Relaxed structures from a DFT study of Co at the Σ9 (221)[1-10] symmetric tilt grain boundary in fcc Cu

They can include metastable forms and reference structures, such as a clean host or a free molecule. Learned potentials proposed many of the starting structures, and made any amorphous part.

A bicrystal and its third vector (CoCu159, net moment 1.9 μB), relaxed in r2SCAN:
160
Lattice="5.0567 7.5851 -0.0001 -5.0567 7.5851 0.0003 -0.0009 0.0004 24.3474" pbc="T T T"
Cu 0.005 0.868 0.545
Cu -2.523 8.453 0.544
Cu 0.005 8.453 0.544
Cu 2.533 8.453 0.545
Cu -1.259 2.916 1.049
Cu 1.27 2.916 1.049
Cu -1.259 10.501 1.048
Cu 1.27 10.501 1.049
Cu -2.523 5.087 1.558
Cu 0.005 5.087 1.558
Cu 2.534 5.087 1.557
Cu 0.005 12.672 1.558
Cu -3.785 7.141 2.217
Cu -1.257 7.141 2.215
Cu 1.272 7.141 2.217
Cu 3.8 7.142 2.218
Cu 0.01 1.673 2.86
Cu -2.519 9.258 2.859
Cu 0.01 9.258 2.859
Cu 2.538 9.259 2.86
Cu -1.254 3.806 3.386
Cu 1.274 3.807 3.385
Cu -1.254 11.392 3.385
Cu 1.275 11.392 3.385
Cu -2.517 5.898 3.987
Cu 0.011 5.898 3.987
Cu 2.54 5.898 3.988
Cu 0.011 13.483 3.988
Cu -3.78 7.989 4.621
Cu -1.251 7.988 4.617
Cu 1.278 7.989 4.62
Cu 3.806 7.989 4.621
Cu 0.014 2.531 5.192
Cu -2.515 10.116 5.189
Cu 0.015 10.117 5.189
Cu 2.543 10.116 5.192
Cu -1.249 4.639 5.773
Cu 1.278 4.639 5.772
Cu -1.249 12.225 5.772
Cu 1.28 12.224 5.772
Cu -2.512 6.724 6.396
Cu 0.017 6.724 6.396
Cu 2.545 6.725 6.399
Cu 0.017 14.31 6.399
Cu -3.774 8.834 6.982
Cu -1.247 8.831 6.975
Cu 1.28 8.834 6.981
Cu 3.81 8.832 6.981
Cu -2.51 10.96 7.55
Cu 0.019 10.96 7.55
Cu 0.018 3.376 7.552
Cu 2.548 10.961 7.552
Cu -1.244 5.465 8.183
Cu 1.285 5.466 8.184
Cu -1.244 13.049 8.184
Cu 1.284 13.051 8.183
Cu -5.037 7.558 8.787
Cu -2.508 7.558 8.785
Cu 0.022 7.558 8.784
Cu 2.551 7.558 8.786
Cu -1.242 2.108 9.313
Cu 1.284 2.107 9.314
Co -1.242 9.692 9.319
Cu 1.288 9.692 9.314
Cu -2.504 4.226 9.958
Cu 0.023 4.226 9.958
Cu 2.551 4.224 9.955
Cu 0.024 11.809 9.955
Cu -3.769 6.281 10.614
Cu -1.241 6.283 10.612
Cu 1.288 6.281 10.614
Cu 3.816 6.281 10.614
Cu 0.026 0.865 11.126
Cu -2.503 8.451 11.127
Cu 0.03 8.451 11.127
Cu 2.558 8.45 11.126
Cu -1.237 2.913 11.629
Cu 1.292 2.912 11.63
Cu -1.237 10.5 11.637
Cu 1.29 10.497 11.63
Cu -2.511 6.703 12.718
Cu 0.018 6.703 12.718
Cu 2.545 6.704 12.717
Cu 0.019 14.289 12.718
Cu -1.247 4.657 13.222
Cu 1.281 4.657 13.225
Cu -1.247 12.246 13.231
Cu 1.282 12.242 13.225
Cu 0.021 2.489 13.734
Cu -2.507 10.076 13.739
Cu 0.021 10.076 13.739
Cu 2.549 10.074 13.734
Cu -3.774 8.019 14.39
Cu -1.246 8.018 14.391
Cu 1.281 8.019 14.389
Cu 3.811 8.018 14.39
Cu -2.511 5.902 15.035
Cu 0.015 5.902 15.035
Cu 2.544 5.903 15.035
Cu 0.017 13.488 15.036
Cu -1.248 3.768 15.561
Cu 1.28 3.769 15.562
Cu -1.248 11.353 15.564
Cu 1.281 11.354 15.562
Cu 0.015 1.676 16.162
Cu -2.513 9.261 16.164
Cu 0.016 9.26 16.164
Cu 2.544 9.261 16.162
Cu -3.779 7.171 16.795
Cu -1.251 7.17 16.796
Cu 1.277 7.171 16.795
Cu 3.806 7.171 16.795
Cu -2.515 5.043 17.367
Cu 0.013 5.043 17.367
Cu 2.541 5.043 17.367
Cu 0.013 12.628 17.367
Cu -1.252 2.935 17.948
Cu 1.276 2.935 17.948
Cu -1.252 10.519 17.949
Cu 1.277 10.52 17.948
Cu 0.011 0.849 18.574
Cu -2.518 8.434 18.574
Cu 0.011 8.434 18.574
Cu 2.539 8.434 18.573
Cu -3.782 6.326 19.156
Cu -1.254 6.326 19.156
Cu 1.275 6.326 19.156
Cu 3.803 6.327 19.156
Cu -2.519 4.199 19.727
Cu 0.009 4.199 19.726
Cu 2.538 4.199 19.726
Cu 0.009 11.784 19.727
Cu -1.257 2.107 20.358
Cu 1.272 2.108 20.358
Cu -1.257 9.692 20.359
Cu 1.272 9.693 20.358
Cu 0.007 0.016 20.962
Cu -2.521 7.601 20.962
Cu 0.007 7.601 20.962
Cu 2.536 7.601 20.962
Cu -1.258 5.467 21.487
Cu 1.271 5.467 21.487
Cu -1.258 13.053 21.487
Cu 1.271 13.052 21.487
Cu 0.005 3.35 22.129
Cu -2.524 10.935 22.129
Cu 0.005 10.935 22.129
Cu 2.533 10.935 22.129
Cu -3.789 8.881 22.789
Cu -1.26 8.881 22.789
Cu 1.268 8.881 22.789
Cu 3.796 8.881 22.789
Cu -2.525 6.71 23.298
Cu 0.004 6.709 23.298
Cu 2.532 6.71 23.298
Cu 0.004 14.295 23.298
Cu -1.26 4.661 23.802
Cu 1.268 4.661 23.802
Cu -1.261 12.247 23.802
Cu 1.268 12.246 23.802

A bicrystal and its third vector (Cu160), relaxed in r2SCAN:
160
Lattice="5.0567 7.5851 0 -5.0567 7.5851 0 0 0 24.3459" pbc="T T T"
Cu 0 0.867 0.545
Cu -2.528 8.452 0.545
Cu 0 8.452 0.545
Cu 2.528 8.452 0.545
Cu -1.264 2.915 1.049
Cu 1.264 2.915 1.049
Cu -1.264 10.5 1.049
Cu 1.264 10.5 1.049
Cu -2.528 5.087 1.557
Cu 0 5.087 1.557
Cu 2.528 5.087 1.557
Cu 0 12.672 1.557
Cu -3.793 7.141 2.216
Cu -1.264 7.141 2.216
Cu 1.264 7.141 2.216
Cu 3.793 7.141 2.216
Cu 0 1.674 2.86
Cu -2.528 9.259 2.86
Cu 0 9.259 2.86
Cu 2.528 9.259 2.86
Cu -1.264 3.809 3.385
Cu 1.264 3.809 3.385
Cu -1.264 11.394 3.385
Cu 1.264 11.394 3.385
Cu -2.528 5.901 3.989
Cu 0 5.901 3.989
Cu 2.528 5.901 3.989
Cu 0 13.486 3.989
Cu -3.793 7.992 4.621
Cu -1.264 7.992 4.621
Cu 1.264 7.992 4.621
Cu 3.793 7.992 4.621
Cu 0 2.536 5.192
Cu -2.528 10.121 5.192
Cu 0 10.121 5.192
Cu 2.528 10.121 5.192
Cu -1.264 4.645 5.773
Cu 1.264 4.645 5.773
Cu -1.264 12.23 5.773
Cu 1.264 12.23 5.773
Cu -2.528 6.733 6.4
Cu 0 6.733 6.4
Cu 2.528 6.733 6.4
Cu 0 14.318 6.4
Cu -3.793 8.842 6.981
Cu -1.264 8.842 6.981
Cu 1.264 8.842 6.981
Cu 3.793 8.842 6.981
Cu 0 3.385 7.552
Cu -2.528 10.971 7.552
Cu 0 10.971 7.552
Cu 2.528 10.971 7.552
Cu -1.264 5.476 8.184
Cu 1.264 5.476 8.184
Cu -1.264 13.062 8.184
Cu 1.264 13.062 8.184
Cu -2.528 7.569 8.787
Cu 0 7.569 8.787
Cu 2.528 7.569 8.787
Cu 0 15.154 8.787
Cu -1.264 2.119 9.313
Cu 1.264 2.119 9.313
Cu -1.264 9.704 9.313
Cu 1.264 9.704 9.313
Cu -2.528 4.236 9.957
Cu 0 4.236 9.957
Cu 2.528 4.236 9.957
Cu 0 11.821 9.957
Cu -3.793 6.291 10.616
Cu -1.264 6.291 10.616
Cu 1.264 6.291 10.616
Cu 3.793 6.291 10.616
Cu 0 0.878 11.124
Cu -2.528 8.463 11.124
Cu 0 8.463 11.124
Cu 2.528 8.463 11.124
Cu -1.264 2.925 11.628
Cu 1.264 2.925 11.628
Cu -1.264 10.51 11.628
Cu 1.264 10.51 11.628
Cu -2.528 6.718 12.718
Cu 0 6.718 12.718
Cu 2.528 6.718 12.718
Cu 0 14.303 12.718
Cu -1.264 4.67 13.222
Cu 1.264 4.67 13.222
Cu -1.264 12.255 13.222
Cu 1.264 12.255 13.222
Cu 0 2.498 13.73
Cu -2.528 10.083 13.73
Cu 0 10.083 13.73
Cu 2.528 10.083 13.73
Cu -3.793 8.029 14.389
Cu -1.264 8.029 14.389
Cu 1.264 8.029 14.389
Cu 3.793 8.029 14.389
Cu -2.528 5.911 15.033
Cu 0 5.911 15.033
Cu 2.528 5.911 15.033
Cu 0 13.496 15.033
Cu -1.264 3.776 15.558
Cu 1.264 3.776 15.558
Cu -1.264 11.361 15.558
Cu 1.264 11.361 15.558
Cu 0 1.684 16.162
Cu -2.528 9.269 16.162
Cu 0 9.269 16.162
Cu 2.528 9.269 16.162
Cu -3.793 7.178 16.794
Cu -1.264 7.178 16.794
Cu 1.264 7.178 16.794
Cu 3.793 7.178 16.794
Cu -2.528 5.05 17.365
Cu 0 5.05 17.365
Cu 2.528 5.05 17.365
Cu 0 12.635 17.365
Cu -1.264 2.94 17.946
Cu 1.264 2.94 17.946
Cu -1.264 10.525 17.946
Cu 1.264 10.525 17.946
Cu 0 0.852 18.573
Cu -2.528 8.437 18.573
Cu 0 8.437 18.573
Cu 2.528 8.437 18.573
Cu -3.793 6.328 19.154
Cu -1.264 6.328 19.154
Cu 1.264 6.328 19.154
Cu 3.793 6.328 19.154
Cu -2.528 4.2 19.725
Cu 0 4.2 19.725
Cu 2.528 4.2 19.725
Cu 0 11.785 19.725
Cu -1.264 2.109 20.357
Cu 1.264 2.109 20.357
Cu -1.264 9.694 20.357
Cu 1.264 9.694 20.357
Cu 0 0.016 20.96
Cu -2.528 7.601 20.96
Cu 0 7.601 20.96
Cu 2.528 7.601 20.96
Cu -1.264 5.467 21.486
Cu 1.264 5.467 21.486
Cu -1.264 13.052 21.486
Cu 1.264 13.052 21.486
Cu 0 3.349 22.129
Cu -2.528 10.934 22.129
Cu 0 10.934 22.129
Cu 2.528 10.934 22.129
Cu -3.793 8.88 22.789
Cu -1.264 8.88 22.789
Cu 1.264 8.88 22.789
Cu 3.793 8.88 22.789
Cu -2.528 6.707 23.297
Cu 0 6.707 23.297
Cu 2.528 6.707 23.297
Cu 0 14.293 23.297
Cu -1.264 4.66 23.801
Cu 1.264 4.66 23.801
Cu -1.264 12.245 23.801
Cu 1.264 12.245 23.801

A bicrystal and its third vector (CoCu79, net moment 1.8 μB), relaxed in r2SCAN:
80
Lattice="5.0567 0 -0.0007 2.5284 7.5851 -0.0008 -0.0035 -0.0014 24.3548" pbc="T T T"
Cu 2.532 0.874 0.545
Cu 5.062 0.874 0.544
Cu 3.796 2.921 1.049
Cu 1.268 2.921 1.05
Cu 2.533 5.09 1.56
Cu 5.062 5.091 1.559
Cu 3.797 7.145 2.216
Cu 6.325 7.147 2.216
Cu 2.532 1.678 2.86
Cu 5.061 1.678 2.86
Cu 3.797 3.81 3.386
Cu 6.325 3.811 3.387
Cu 2.532 5.903 3.987
Cu 5.061 5.903 3.987
Cu 1.268 0.407 4.619
Cu 3.796 0.408 4.622
Cu 2.533 2.535 5.191
Cu 5.06 2.535 5.19
Cu 3.796 4.645 5.772
Cu 6.324 4.643 5.772
Cu 2.531 6.728 6.398
Cu 5.061 6.728 6.398
Cu 1.267 1.251 6.978
Cu 3.796 1.252 6.985
Cu 2.532 3.379 7.552
Cu 5.059 3.379 7.551
Cu 3.795 5.472 8.185
Cu 6.324 5.467 8.184
Cu 2.531 7.563 8.788
Cu 5.06 7.563 8.787
Co 1.267 2.112 9.322
Cu 3.795 2.112 9.319
Cu 2.531 4.232 9.96
Cu 5.059 4.232 9.959
Cu 3.794 6.292 10.614
Cu 6.322 6.288 10.615
Cu 2.533 0.871 11.135
Cu 5.059 0.871 11.134
Cu 1.267 2.921 11.641
Cu 3.796 2.922 11.636
Cu 2.527 6.702 12.723
Cu 5.057 6.702 12.722
Cu 3.791 4.659 13.237
Cu 6.32 4.657 13.241
Cu 2.53 2.489 13.743
Cu 5.057 2.489 13.743
Cu 1.264 0.431 14.397
Cu 3.792 0.432 14.396
Cu 2.528 5.903 15.045
Cu 5.056 5.903 15.044
Cu 1.264 3.769 15.571
Cu 3.792 3.769 15.571
Cu 2.528 1.675 16.169
Cu 5.057 1.675 16.169
Cu 3.792 7.171 16.804
Cu 6.321 7.172 16.803
Cu 2.528 5.043 17.376
Cu 5.057 5.043 17.375
Cu 1.264 2.934 17.956
Cu 3.792 2.934 17.956
Cu 2.528 0.849 18.582
Cu 5.057 0.849 18.581
Cu 3.792 6.327 19.163
Cu 6.321 6.327 19.163
Cu 2.528 4.199 19.735
Cu 5.057 4.199 19.734
Cu 1.264 2.108 20.366
Cu 3.792 2.108 20.367
Cu 2.528 0.016 20.969
Cu 5.056 0.016 20.969
Cu 3.792 5.469 21.495
Cu 6.321 5.468 21.494
Cu 2.528 3.352 22.137
Cu 5.056 3.352 22.136
Cu 1.263 1.297 22.795
Cu 3.791 1.296 22.796
Cu 2.528 6.711 23.306
Cu 5.057 6.711 23.305
Cu 3.792 4.663 23.81
Cu 6.321 4.662 23.81

A bicrystal and its third vector (Cu80), relaxed in r2SCAN:
80
Lattice="5.0567 0 0 2.5284 7.5851 0 0 0 24.3459" pbc="T T T"
Cu 2.528 0.867 0.545
Cu 5.057 0.867 0.545
Cu 1.264 2.915 1.049
Cu 3.793 2.915 1.049
Cu 2.528 5.087 1.557
Cu 5.057 5.087 1.557
Cu 3.793 7.141 2.216
Cu 6.321 7.141 2.216
Cu 2.528 1.674 2.86
Cu 5.057 1.674 2.86
Cu 3.793 3.809 3.385
Cu 6.321 3.809 3.385
Cu 2.528 5.901 3.989
Cu 5.057 5.901 3.989
Cu 1.264 0.407 4.621
Cu 3.793 0.407 4.621
Cu 2.528 2.536 5.192
Cu 5.057 2.536 5.192
Cu 3.793 4.645 5.773
Cu 6.321 4.645 5.773
Cu 2.528 6.733 6.4
Cu 5.057 6.733 6.4
Cu 1.264 1.257 6.981
Cu 3.793 1.257 6.981
Cu 2.528 3.385 7.552
Cu 5.057 3.385 7.552
Cu 3.793 5.476 8.184
Cu 6.321 5.476 8.184
Cu 2.528 7.569 8.787
Cu 5.057 7.569 8.787
Cu 1.264 2.119 9.313
Cu 3.793 2.119 9.313
Cu 2.528 4.236 9.957
Cu 5.057 4.236 9.957
Cu 3.793 6.291 10.616
Cu 6.321 6.291 10.616
Cu 2.528 0.878 11.124
Cu 5.057 0.878 11.124
Cu 1.264 2.925 11.628
Cu 3.793 2.925 11.628
Cu 2.528 6.718 12.718
Cu 5.057 6.718 12.718
Cu 3.793 4.67 13.222
Cu 6.321 4.67 13.222
Cu 2.528 2.498 13.73
Cu 5.057 2.498 13.73
Cu 1.264 0.444 14.389
Cu 3.793 0.444 14.389
Cu 2.528 5.911 15.033
Cu 5.057 5.911 15.033
Cu 1.264 3.776 15.558
Cu 3.793 3.776 15.558
Cu 2.528 1.684 16.162
Cu 5.057 1.684 16.162
Cu 3.793 7.178 16.794
Cu 6.321 7.178 16.794
Cu 2.528 5.05 17.365
Cu 5.057 5.05 17.365
Cu 1.264 2.94 17.946
Cu 3.793 2.94 17.946
Cu 2.528 0.852 18.573
Cu 5.057 0.852 18.573
Cu 3.793 6.328 19.154
Cu 6.321 6.328 19.154
Cu 2.528 4.2 19.725
Cu 5.057 4.2 19.725
Cu 1.264 2.109 20.357
Cu 3.793 2.109 20.357
Cu 2.528 0.016 20.96
Cu 5.057 0.016 20.96
Cu 3.793 5.467 21.486
Cu 6.321 5.467 21.486
Cu 2.528 3.349 22.129
Cu 5.057 3.349 22.129
Cu 1.264 1.295 22.789
Cu 3.793 1.295 22.789
Cu 2.528 6.707 23.297
Cu 5.057 6.707 23.297
Cu 3.793 4.66 23.801
Cu 6.321 4.66 23.801

A bicrystal and its third vector (CoCu39, net moment 1.8 μB), relaxed in r2SCAN:
40
Lattice="2.5284 0 -0.0006 0 7.5851 0.0014 -0.0059 0.0045 24.3588" pbc="T T T"
Cu 0.003 0.878 0.541
Cu 1.267 2.924 1.051
Cu 0.006 5.096 1.554
Cu 1.268 7.15 2.212
Cu 0.004 1.68 2.859
Cu 1.269 3.815 3.384
Cu 0.004 5.908 3.984
Cu 1.269 0.411 4.619
Cu 0.005 2.537 5.188
Cu 1.267 4.647 5.768
Cu 0.005 6.729 6.395
Cu 1.269 1.254 6.982
Cu -0.001 3.378 7.547
Cu 1.27 5.469 8.181
Cu 0.01 7.565 8.786
Co 1.27 2.117 9.324
Cu 0.005 4.239 9.961
Cu 1.268 6.297 10.616
Cu 0.015 0.877 11.14
Cu 1.274 2.928 11.64
Cu 2.521 6.703 12.723
Cu 1.256 4.664 13.247
Cu -0.001 2.496 13.746
Cu 1.26 0.438 14.394
Cu 2.523 5.911 15.049
Cu 1.261 3.775 15.578
Cu -0.003 1.68 16.171
Cu 1.26 7.178 16.806
Cu -0.004 5.052 17.381
Cu 1.261 2.942 17.958
Cu -0.004 0.858 18.584
Cu 1.26 6.337 19.165
Cu -0.003 4.21 19.737
Cu 1.261 2.119 20.367
Cu -0.004 0.027 20.971
Cu 1.261 5.48 21.498
Cu -0.003 3.362 22.14
Cu 1.26 1.308 22.798
Cu -0.001 6.722 23.311
Cu 1.262 4.673 23.812
